Relaxed structures from a DFT study of these cases:
- an O vacancy with added H and F near the interface of amorphous Al2O3 on amorphous InGaZnO4
- an O vacancy near the interface of amorphous Al2O3 on amorphous InGaZnO4

They can include metastable forms and reference structures, such as a clean host or a free molecule. Learned potentials proposed many of the starting structures, and made any amorphous part.

A periodic cell (Al52FGa20HIn20O157Zn20, charge +2), relaxed in r2SCAN:
271
Lattice="11 0 0 0 11 0 0 0 25.6374" pbc="T T T"
O 7.591 9.485 0.218
O 0.286 9.91 0.237
Ga 8.313 3.757 0.316
In 2.587 3.943 0.505
O 5.697 7.18 0.638
Zn 6.987 0.261 0.713
Zn 3.571 0.531 0.68
Ga 5.701 5.298 1.078
O 8.974 5.337 1.093
In 3.579 7.507 1.099
O 1.396 7.716 1.15
In 9.421 9.084 1.057
O 5.87 3.236 1.177
In 10.958 6.138 1.175
O 3.848 5.377 1.337
O 9.095 2.669 1.616
Zn 10.999 2.893 1.643
O 3.331 9.822 1.62
O 0.412 0.966 1.743
O 3.103 2.191 1.653
Zn 1.454 9.64 1.854
O 0.94 4.475 2.184
O 5.819 0.29 2.364
O 8.765 10.622 2.441
O 9.627 7.552 2.547
Ga 5.77 2.125 2.571
O 6.389 5.57 2.87
Zn 8.44 5.821 2.946
Ga 10.34 0.316 3.072
O 4.277 7.7 3.108
Ga 2.832 2.026 3.447
Zn 8.831 2.894 3.506
O 0.366 9.736 3.501
In 4.243 9.886 3.515
O 1.005 6.712 3.739
O 7.133 2.111 3.832
O 4.579 2.702 3.895
Zn 4.958 4.712 3.958
Ga 1.313 4.87 3.986
Ga 10.699 7.994 3.997
In 7.341 10.925 4.118
O 2.901 0.382 4.226
O 9.34 4.565 4.262
Zn 2.83 7.126 4.26
In 6.015 7.328 4.299
O 1.611 3.007 4.359
O 10.076 1.474 4.48
O 5.99 9.396 4.496
O 3.182 5.2 4.588
O 7.91 6.911 5.013
Zn 1.554 10.209 5.04
O 2.9 8.836 5.133
Ga 5.733 2.446 5.483
O 6.151 4.264 5.532
O 8.722 10.045 5.459
Zn 0.118 2.933 5.654
O 10.629 8.142 5.811
O 0.829 4.891 5.926
O 6.602 0.919 5.957
In 8.253 5 5.957
O 5.055 6.833 6.145
In 9.711 0.544 6.448
In 2.786 4.067 6.402
O 4.157 2.367 6.591
In 8.617 8.24 6.59
Zn 0.243 6.517 6.736
O 0.747 10.745 6.728
In 3.827 8.279 6.917
Zn 2.764 0.931 7.031
O 9.729 2.619 7.042
O 1.505 2.508 7.168
O 4.141 10.392 7.296
Zn 5.636 5.373 7.351
O 9.358 6.316 7.402
O 1.689 7.652 7.628
In 6.317 10.838 7.67
O 7.415 4.415 7.795
O 7.026 8.845 7.841
Ga 0.737 9.259 7.853
O 8.415 0.413 8.141
O 3.985 4.52 8.096
In 8.08 2.547 8.507
Ga 4.387 2.691 8.546
O 6.06 1.868 8.658
O 10.079 9.046 8.704
In 0.231 3.051 8.755
Zn 8.505 5.519 9.025
O 4.143 8.296 9.017
O 3.289 1.169 9.077
Ga 3.803 10.2 9.188
O 5.927 6.081 9.281
O 1.889 9.787 9.277
O 9.439 3.826 9.644
Zn 2.216 7.613 9.585
In 6.249 8.117 9.628
O 10.865 1.216 9.709
O 5.588 10.391 9.889
Zn 1.6 0.555 10.021
O 1.657 3.89 10.017
In 9.332 10.885 9.971
Ga 4.625 5.242 10.245
Ga 9.949 7.892 10.216
O 8.296 7.019 10.301
O 4.519 3.38 10.398
O 0.481 6.959 10.475
Zn 6.094 1.355 10.565
O 8.053 1.49 10.595
O 3.157 6.356 10.761
Ga 2.853 2.991 11.182
O 9.696 9.371 11.375
In 9.274 2.809 11.636
In 1.163 5.294 11.606
O 3.28 9.28 11.591
O 2.211 1.349 11.66
O 5.813 8.409 11.859
O 5.385 5.855 12.041
Zn 7.489 6.139 11.953
Ga 4.173 7.412 11.956
Zn 4.941 10.298 12.021
O 5.212 1.186 12.233
O 0.007 3.599 12.308
O 8.101 4.397 12.405
O 2.796 4.195 12.566
O 10.152 0.968 12.778
Ga 0.965 1.263 12.973
Ga 2.131 9.091 13.015
Ga 9.721 8.99 13.187
O 8.238 7.803 13.3
Zn 4.421 4.67 13.376
O 3.242 7.617 13.538
O 0.464 8.278 13.453
Ga 6.551 8.418 13.624
O 0.529 5.618 13.671
Ga 5.972 1.807 13.753
O 1.642 10.687 13.819
O 7.792 2.024 13.921
O 6.017 10.134 13.96
O 5.882 3.654 14.085
Al 7.758 3.917 14.068
Al 0.109 3.955 14.093
O 0.994 2.412 14.365
Al 0.594 6.983 14.702
In 9.458 1.086 14.794
O 9.467 3.689 14.841
O 9.546 9.896 14.809
O 7.479 5.528 14.954
O 5.726 7.638 15.2
O 3.515 9.511 15.249
O 5.103 1.289 15.343
O 4.148 5.725 15.265
Al 3.703 7.565 15.322
Al 5.025 10.513 15.355
H 8.195 8.996 15.451
Al 2.042 10.476 15.538
O 2.014 6.852 15.712
O 3.111 3.414 15.818
Al 5.854 5.657 15.761
O 10.18 7.241 15.773
O 0.71 4.253 16.029
Al 2.501 5.079 16.041
Al 1.482 2.509 16.094
Al 8.573 6.434 16.07
O 2.327 0.974 16.319
O 8.131 8.421 16.257
O 0.742 9.591 16.344
F 8.1 0.186 16.405
Al 4.624 2.73 16.385
Al 10.065 8.986 16.359
O 10.6 1.83 16.512
Al 9.865 3.526 16.659
O 5.769 4.113 16.766
Al 6.448 8.245 16.921
O 5.556 9.786 16.855
O 8.931 5.052 17.143
O 8.066 2.701 17.206
O 6.827 6.454 17.226
O 4.026 7.665 17.315
Al 7.313 4.215 17.616
O 2.56 5.221 17.818
O 2.881 10.217 17.847
Al 7.904 1.101 17.859
O 4.361 1.96 17.944
Al 4.279 9.287 17.976
O 1.595 2.578 18.051
Al 1.199 9.613 18.086
Al 2.722 1.077 18.184
O 10.188 9.103 18.313
Al 2.794 6.859 18.359
O 10.345 3.489 18.48
O 1.426 7.95 18.549
Al 10.921 1.773 18.642
Al 1.214 4.296 18.635
O 6.507 0.485 18.687
O 6.753 8.478 18.688
O 0.893 0.192 18.819
O 9.355 0.804 18.794
O 0.156 5.727 18.812
Al 7.246 6.768 19.119
Al 9.496 5.033 19.176
O 8.996 6.848 19.205
Al 10.76 7.405 19.209
O 7.498 4.756 19.283
Al 5.166 1.509 19.502
Al 9.534 10.26 19.617
O 4.615 9.317 19.722
Al 6.426 9.938 19.843
O 3.393 0.918 19.927
O 3.494 6.73 19.97
O 1.897 4.245 20.34
O 5.986 6.376 20.317
O 0.486 1.907 20.433
O 6.055 2.8 20.45
O 8.062 10.098 20.498
Al 1.014 0.191 20.716
Al 6.176 4.617 20.801
Al 4.894 7.737 20.816
O 2.116 9.757 20.826
O 5.62 0.345 20.911
O 9.787 4.741 20.909
O 0.146 7.477 20.936
O 10.512 10.297 21.037
Al 3.8 10.482 20.987
Al 2.972 5.465 21.08
Al 1.31 2.999 21.482
O 6.269 8.747 21.487
O 4.404 4.554 21.628
Al 6.643 1.661 21.844
Al 0.07 5.799 21.801
Al 1.698 8.176 21.77
O 3.634 8.247 22.032
O 1.834 6.281 22.153
Al 7.643 9.609 22.16
O 8.309 2.345 22.253
O 7.224 4.86 22.292
Al 8.917 4.206 22.388
O 1.026 0.458 22.517
O 2.697 2.468 22.514
O 0.415 3.973 22.623
O 3.895 10.946 22.779
Al 4.163 3.365 22.93
Al 10.643 10.228 22.864
O 7.029 0.098 23.017
O 9.111 9.076 22.999
O 5.636 2.399 23.13
O 9.799 5.956 23.065
Al 2.484 0.859 23.319
O 0.799 8.845 23.267
O 5.056 6.443 23.541
Al 6.607 5.76 23.707
Al 4.165 7.906 23.662
Al 9.298 7.46 23.78
Al 5.384 10.835 23.764
Al 8.742 1.734 23.883
O 10.034 0.535 24.174
O 9.335 3.557 24.213
O 7.598 7.17 24.2
Al 0.123 3.935 24.336
O 5.378 9.126 24.258
O 4.079 3.478 24.693
O 2.845 8.034 24.785
O 2.161 0.527 24.973
Al 5.74 2.651 25.03
Al 1.062 8.388 25.02
O 6.705 4.608 25.09
O 5.226 0.817 25.247
O 7.531 1.959 25.185
O 1.014 5.153 25.214
O 10.29 7.656 25.236
Al 6.575 8.226 25.212
O 0.607 2.576 25.348
Al 0.458 0.742 25.509

A periodic cell (Al52FGa20HIn20O157Zn20, charge +2), relaxed in r2SCAN:
271
Lattice="11 0 0 0 11 0 0 0 25.6374" pbc="T T T"
O 7.581 9.484 0.222
O 0.275 9.911 0.246
Ga 8.303 3.753 0.319
In 2.579 3.944 0.507
Zn 6.971 0.258 0.706
Zn 3.554 0.53 0.679
O 5.695 7.183 0.654
Ga 5.695 5.298 1.082
O 8.97 5.331 1.098
In 3.571 7.506 1.099
In 9.41 9.082 1.06
O 5.86 3.231 1.179
In 10.95 6.138 1.179
O 1.388 7.716 1.154
O 3.842 5.377 1.344
O 9.086 2.663 1.617
Zn 10.99 2.892 1.645
O 3.327 9.819 1.619
O 0.409 0.966 1.748
O 3.092 2.191 1.65
Zn 1.45 9.64 1.855
O 0.93 4.472 2.192
O 5.817 0.285 2.367
O 8.764 10.616 2.449
Ga 5.77 2.12 2.573
O 9.622 7.549 2.552
O 6.385 5.565 2.875
Zn 8.436 5.818 2.947
Ga 10.339 0.313 3.075
O 4.274 7.698 3.11
Ga 2.829 2.021 3.444
Zn 8.825 2.89 3.506
O 0.365 9.734 3.504
In 4.247 9.882 3.51
O 1.004 6.709 3.745
O 7.13 2.106 3.835
O 4.576 2.697 3.895
Zn 4.952 4.707 3.958
Ga 1.313 4.867 3.989
Ga 10.699 7.992 3.998
In 7.341 10.919 4.119
O 2.906 0.378 4.219
O 9.334 4.559 4.265
Zn 2.828 7.125 4.261
In 6.012 7.323 4.3
O 1.618 3.003 4.367
O 10.076 1.471 4.483
O 5.99 9.391 4.499
O 3.179 5.199 4.593
O 7.909 6.908 5.014
Zn 1.561 10.207 5.031
O 2.905 8.834 5.137
Ga 5.727 2.437 5.482
O 6.142 4.256 5.535
O 8.725 10.041 5.46
Zn 0.114 2.928 5.652
O 10.633 8.138 5.813
O 0.824 4.88 5.927
O 6.6 0.913 5.958
In 8.241 4.998 5.954
O 5.058 6.825 6.15
In 9.717 0.535 6.448
In 2.783 4.051 6.398
O 4.153 2.349 6.593
In 8.621 8.237 6.591
Zn 0.242 6.507 6.73
O 0.761 10.744 6.724
In 3.831 8.271 6.919
Zn 2.757 0.916 7.039
O 9.729 2.607 7.047
O 1.503 2.497 7.17
O 4.141 10.379 7.311
Zn 5.624 5.361 7.356
O 9.358 6.308 7.402
O 1.696 7.639 7.619
In 6.312 10.824 7.665
O 7.406 4.404 7.793
O 7.021 8.832 7.835
Ga 0.746 9.247 7.831
O 8.408 0.406 8.135
O 3.976 4.503 8.097
In 8.072 2.538 8.5
Ga 4.381 2.678 8.546
O 6.053 1.852 8.661
O 10.072 9.039 8.653
In 0.226 3.038 8.751
Zn 8.5 5.503 9.016
O 4.142 8.28 9.024
O 3.291 1.151 9.09
Ga 3.804 10.181 9.206
O 5.914 6.065 9.291
O 1.884 9.766 9.278
O 9.434 3.818 9.641
Zn 2.212 7.6 9.578
In 6.248 8.102 9.623
O 10.869 1.2 9.701
O 5.601 10.362 9.896
Zn 1.6 0.536 10.023
O 1.656 3.868 10.015
In 9.324 10.888 9.959
Ga 9.94 7.872 10.14
Ga 4.617 5.23 10.265
O 8.281 7.017 10.269
O 4.519 3.363 10.403
O 0.464 6.939 10.436
Zn 6.09 1.352 10.567
O 8.053 1.493 10.594
O 3.144 6.351 10.773
Ga 2.852 2.975 11.183
O 9.684 9.343 11.318
In 9.256 2.826 11.636
In 1.165 5.285 11.582
O 3.31 9.29 11.594
O 2.213 1.332 11.666
Zn 7.465 6.144 11.927
O 5.831 8.385 11.915
O 5.367 5.839 12.043
Ga 4.174 7.405 11.972
Zn 5.017 10.256 12.013
O 5.241 1.135 12.246
O 10.989 3.613 12.314
O 8.094 4.42 12.412
O 2.786 4.172 12.569
O 10.159 0.965 12.774
Ga 0.976 1.249 12.98
Ga 2.175 9.135 13.032
Ga 9.724 8.877 13.092
O 8.253 7.735 13.267
Zn 4.397 4.668 13.405
O 0.473 8.319 13.43
O 3.233 7.623 13.546
O 0.553 5.642 13.628
Ga 6.586 8.367 13.696
Ga 5.982 1.796 13.758
O 7.803 2.052 13.901
O 1.643 10.696 13.859
O 6.153 10.114 14.034
O 5.867 3.635 14.058
Al 7.719 3.949 14.072
Al 0.11 3.995 14.094
O 0.91 2.396 14.382
Al 0.637 7.005 14.661
O 9.433 9.91 14.72
In 9.545 1.299 14.776
O 9.456 3.714 14.849
H 8.467 9.93 14.842
O 7.446 5.532 14.998
O 5.723 7.622 15.232
O 3.53 9.523 15.23
O 5.107 1.27 15.341
O 4.135 5.719 15.264
Al 3.707 7.566 15.341
Al 5.066 10.49 15.366
Al 2.032 10.456 15.598
O 2.018 6.863 15.705
O 10.236 7.215 15.699
O 3.09 3.414 15.807
Al 5.822 5.687 15.828
O 0.704 4.284 15.995
Al 2.49 5.088 16.045
Al 8.613 6.48 16.024
Al 1.459 2.533 16.106
O 2.281 0.99 16.319
O 8.212 8.259 16.348
O 0.611 9.618 16.314
F 8.164 0.242 16.37
Al 4.604 2.717 16.376
Al 9.933 8.891 16.392
O 10.589 1.889 16.548
Al 9.836 3.586 16.694
O 5.745 4.085 16.754
O 5.566 9.751 16.872
Al 6.564 8.255 16.952
O 8.066 2.763 17.209
O 8.918 5.12 17.155
O 6.674 6.404 17.332
O 3.952 7.659 17.303
Al 7.282 4.289 17.614
Al 7.908 1.147 17.841
O 2.523 5.227 17.821
O 2.82 10.182 17.764
O 4.33 1.938 17.927
Al 4.244 9.268 17.948
O 1.577 2.6 18.058
Al 1.109 9.611 18.059
Al 2.683 1.067 18.174
Al 2.741 6.869 18.363
O 10.158 9.106 18.353
O 10.331 3.519 18.498
Al 10.909 1.795 18.65
O 1.376 7.963 18.554
O 6.513 0.512 18.664
Al 1.194 4.311 18.665
O 6.771 8.491 18.729
O 0.887 0.204 18.808
O 9.345 0.825 18.793
O 0.136 5.742 18.854
Al 7.219 6.769 19.146
Al 9.471 5.048 19.221
O 7.493 4.747 19.31
O 8.969 6.848 19.288
Al 10.725 7.417 19.256
Al 5.149 1.511 19.483
Al 9.501 10.283 19.628
O 4.589 9.321 19.696
Al 6.411 9.951 19.835
O 3.368 0.9 19.905
O 3.463 6.738 19.967
O 5.961 6.375 20.343
O 0.478 1.912 20.435
O 1.89 4.249 20.356
O 6.023 2.8 20.452
O 8.036 10.145 20.517
Al 1.005 0.191 20.711
Al 6.16 4.615 20.808
Al 4.872 7.746 20.801
O 2.103 9.757 20.835
O 5.595 0.347 20.89
O 9.786 4.723 20.941
O 0.134 7.478 20.975
O 10.498 10.303 21.033
Al 3.786 10.48 20.977
Al 2.963 5.474 21.091
Al 1.305 2.997 21.492
O 6.241 8.762 21.481
O 4.39 4.56 21.64
Al 6.621 1.659 21.839
Al 0.067 5.791 21.829
Al 1.687 8.177 21.783
O 3.625 8.243 22.034
O 1.83 6.284 22.173
Al 7.619 9.612 22.162
O 8.287 2.341 22.256
O 7.206 4.858 22.303
Al 8.893 4.199 22.402
O 1.01 0.464 22.515
O 2.696 2.457 22.511
O 0.433 3.977 22.642
O 3.883 10.941 22.773
Al 4.151 3.364 22.934
Al 10.628 10.231 22.861
O 7.002 0.099 23.017
O 9.093 9.077 22.996
O 5.622 2.398 23.133
O 9.79 5.949 23.088
Al 2.472 0.851 23.315
O 0.788 8.856 23.276
O 5.038 6.438 23.575
Al 6.593 5.76 23.715
Al 4.152 7.903 23.664
Al 9.286 7.462 23.782
Al 5.365 10.831 23.766
Al 8.725 1.728 23.883
O 10.019 0.531 24.175
O 9.325 3.549 24.214
O 7.586 7.172 24.202
Al 0.112 3.934 24.345
O 5.364 9.123 24.264
O 4.068 3.476 24.697
O 2.832 8.037 24.788
O 2.148 0.522 24.97
Al 5.726 2.647 25.031
Al 1.05 8.392 25.026
O 6.7 4.608 25.099
O 5.21 0.815 25.248
O 7.517 1.954 25.187
O 1.004 5.151 25.225
O 10.278 7.66 25.24
Al 6.563 8.224 25.216
O 0.595 2.574 25.353
Al 0.446 0.741 25.511

A periodic cell (Al52FGa20HIn20O157Zn20, charge +2), relaxed in r2SCAN:
271
Lattice="11 0 0 0 11 0 0 0 25.6374" pbc="T T T"
O 7.589 9.489 0.228
Ga 8.312 3.757 0.322
O 0.279 9.918 0.257
In 2.587 3.952 0.514
Zn 6.975 0.262 0.706
Zn 3.555 0.531 0.676
O 5.708 7.191 0.669
Ga 5.705 5.305 1.091
O 8.987 5.332 1.101
In 3.583 7.512 1.099
In 9.417 9.086 1.067
O 5.862 3.232 1.187
In 10.963 6.144 1.18
O 1.397 7.722 1.161
O 3.851 5.384 1.352
O 3.099 2.193 1.646
O 9.09 2.663 1.622
Zn 10.992 2.898 1.646
O 3.337 9.818 1.616
O 0.417 0.974 1.755
Zn 1.461 9.644 1.857
O 0.94 4.472 2.193
O 5.825 0.278 2.372
O 8.773 10.617 2.462
Ga 5.775 2.114 2.574
O 9.631 7.553 2.558
O 6.4 5.568 2.882
Zn 8.451 5.823 2.946
Ga 10.347 0.32 3.079
O 4.296 7.703 3.111
Ga 2.839 2.021 3.436
Zn 8.822 2.893 3.508
O 0.371 9.737 3.502
In 4.27 9.885 3.501
O 1.012 6.711 3.742
O 7.133 2.096 3.838
O 4.583 2.697 3.893
Zn 4.965 4.708 3.959
Ga 1.327 4.869 3.985
Ga 10.71 7.996 4.002
In 7.358 10.918 4.131
O 2.924 0.376 4.203
Zn 2.838 7.129 4.245
O 9.333 4.557 4.269
In 6.031 7.33 4.305
O 1.639 3.002 4.373
O 10.082 1.476 4.49
O 5.999 9.4 4.521
O 3.19 5.204 4.585
O 7.93 6.928 5.013
Zn 1.582 10.212 5.008
O 2.918 8.833 5.129
Ga 5.729 2.427 5.48
O 6.144 4.245 5.534
O 8.741 10.042 5.479
Zn 0.104 2.939 5.636
O 10.667 8.146 5.819
O 0.828 4.871 5.913
In 8.221 5.011 5.943
O 6.637 0.928 5.979
O 5.089 6.812 6.157
In 2.791 4.021 6.369
In 9.738 0.537 6.458
O 4.155 2.309 6.584
In 8.654 8.242 6.614
Zn 0.253 6.492 6.722
O 0.794 10.754 6.702
In 3.843 8.249 6.903
Zn 2.745 0.902 7.03
O 9.726 2.61 7.048
O 1.497 2.496 7.165
O 4.161 10.36 7.297
Zn 5.598 5.348 7.388
O 9.364 6.295 7.381
O 1.729 7.612 7.598
In 6.316 10.808 7.658
O 7.39 4.418 7.791
Ga 0.766 9.22 7.768
O 7.037 8.823 7.854
O 8.403 0.419 8.142
O 3.96 4.463 8.072
In 8.054 2.55 8.467
Ga 4.368 2.667 8.548
O 10.089 9.03 8.569
O 6.045 1.841 8.686
In 0.223 3.051 8.732
Zn 8.481 5.533 8.998
O 4.158 8.256 9.011
O 3.29 1.131 9.079
O 1.879 9.758 9.233
Ga 3.792 10.152 9.173
O 5.905 6.035 9.335
O 9.428 3.86 9.609
Zn 2.238 7.564 9.565
In 6.259 8.065 9.627
O 10.874 1.224 9.687
O 5.595 10.332 9.897
In 9.326 10.923 9.949
Zn 1.591 0.523 9.996
O 1.629 3.854 10.044
Ga 9.997 7.926 10.103
O 8.34 7.052 10.24
O 4.504 3.335 10.435
Ga 4.672 5.213 10.408
O 0.467 6.913 10.385
Zn 6.093 1.359 10.584
O 8.063 1.55 10.605
O 3.126 6.331 10.797
Ga 2.822 2.962 11.205
O 9.653 9.368 11.244
O 3.285 9.246 11.517
In 9.198 2.962 11.572
In 1.177 5.282 11.576
O 2.224 1.293 11.657
Zn 4.942 10.227 11.873
Ga 4.183 7.372 12.027
O 5.272 5.823 12.131
Zn 8.13 6.388 12.094
O 5.807 8.448 12.1
O 5.394 0.998 12.324
O 10.969 3.468 12.35
O 8.176 4.564 12.449
O 2.744 4.116 12.63
O 10.32 0.428 12.841
Ga 1.037 1.136 13.015
Ga 2.203 9.148 12.999
Ga 9.912 9.448 13.109
O 8.418 7.909 13.266
O 0.507 8.41 13.354
Zn 4.389 4.625 13.457
O 0.439 5.651 13.536
O 3.248 7.683 13.571
Ga 6.122 1.799 13.776
O 7.971 2.07 13.806
Ga 6.712 8.281 13.758
O 1.873 10.701 13.907
O 5.958 3.619 14.012
Al 0.087 3.979 14.113
Al 7.778 4.009 14.087
O 0.758 2.27 14.407
O 6.556 10.1 14.383
Al 0.636 7.045 14.548
In 9.619 1.137 14.817
O 9.433 9.993 14.845
H 7.441 10.275 14.78
O 9.443 3.801 14.915
O 7.463 5.593 15.011
O 4.161 5.731 15.255
Al 3.724 7.578 15.349
O 5.761 7.636 15.273
O 3.699 9.55 15.269
O 5.223 1.282 15.364
Al 5.179 10.521 15.519
O 2.017 6.854 15.616
O 10.281 7.235 15.638
Al 2.153 10.431 15.668
O 3.127 3.404 15.756
O 0.789 4.286 15.874
Al 5.837 5.732 15.851
Al 2.5 5.093 16.002
Al 8.712 6.476 16.003
Al 1.464 2.541 16.093
Al 9.929 8.941 16.245
O 2.308 1.015 16.322
O 0.676 9.603 16.299
F 8.01 0.369 16.379
Al 4.625 2.726 16.384
O 8.247 8.185 16.419
O 10.558 1.911 16.598
Al 9.723 3.55 16.74
O 5.756 4.097 16.725
Al 6.615 8.224 17.035
O 5.619 9.73 16.997
O 8.912 5.157 17.196
O 8.034 2.826 17.293
O 3.926 7.653 17.298
O 6.607 6.374 17.422
Al 7.244 4.378 17.656
O 2.826 10.184 17.724
O 2.51 5.23 17.786
Al 7.887 1.196 17.895
O 4.34 1.95 17.932
O 1.583 2.625 18.04
Al 4.228 9.244 17.975
Al 1.081 9.61 18.049
Al 2.68 1.083 18.175
Al 2.732 6.857 18.369
O 10.19 9.128 18.377
O 10.342 3.545 18.504
Al 10.913 1.806 18.634
O 1.399 7.979 18.578
O 6.507 0.534 18.711
Al 1.197 4.324 18.667
O 0.915 0.223 18.794
O 9.345 0.834 18.798
O 6.804 8.478 18.805
O 0.153 5.766 18.867
Al 9.489 5.07 19.237
Al 7.236 6.767 19.225
O 8.985 6.857 19.342
Al 10.732 7.448 19.264
O 7.492 4.771 19.363
Al 5.141 1.523 19.503
Al 9.498 10.286 19.632
O 4.585 9.322 19.714
O 3.371 0.905 19.902
Al 6.411 9.96 19.863
O 3.479 6.728 19.963
O 0.489 1.924 20.423
O 1.905 4.253 20.353
O 5.968 6.385 20.412
O 6.019 2.809 20.472
O 8.037 10.175 20.541
Al 1.008 0.203 20.706
Al 6.162 4.621 20.845
Al 4.875 7.755 20.82
O 2.109 9.772 20.849
O 5.582 0.356 20.919
O 9.801 4.724 20.953
O 0.143 7.492 20.989
O 10.503 10.317 21.035
Al 3.788 10.493 20.99
Al 2.97 5.479 21.099
Al 1.311 3.003 21.491
O 6.237 8.786 21.509
O 4.393 4.567 21.663
Al 0.075 5.803 21.835
Al 1.691 8.188 21.791
Al 6.623 1.664 21.853
O 3.623 8.238 22.045
O 1.836 6.288 22.178
Al 7.626 9.626 22.18
O 8.291 2.345 22.263
O 7.216 4.856 22.331
Al 8.903 4.202 22.412
O 1.007 0.485 22.514
O 2.703 2.459 22.512
O 0.446 3.979 22.648
O 3.879 10.941 22.79
Al 4.153 3.367 22.947
Al 10.634 10.243 22.861
O 7.009 0.111 23.037
O 9.102 9.085 23.004
O 5.626 2.404 23.148
O 9.8 5.955 23.098
Al 2.469 0.857 23.319
O 0.796 8.872 23.284
O 5.047 6.445 23.603
Al 6.602 5.768 23.733
Al 4.157 7.909 23.674
Al 9.295 7.47 23.787
Al 5.366 10.836 23.774
Al 8.726 1.728 23.888
O 10.023 0.536 24.184
O 9.333 3.551 24.22
O 7.596 7.181 24.212
Al 0.121 3.938 24.349
O 5.366 9.13 24.278
O 4.072 3.481 24.708
O 2.836 8.044 24.794
O 2.146 0.525 24.973
Al 5.729 2.65 25.042
Al 1.055 8.402 25.031
O 6.71 4.617 25.118
O 7.522 1.961 25.195
O 1.014 5.155 25.229
O 10.288 7.666 25.246
Al 6.569 8.23 25.224
O 5.215 0.818 25.258
O 0.599 2.579 25.36
Al 0.447 0.747 25.516
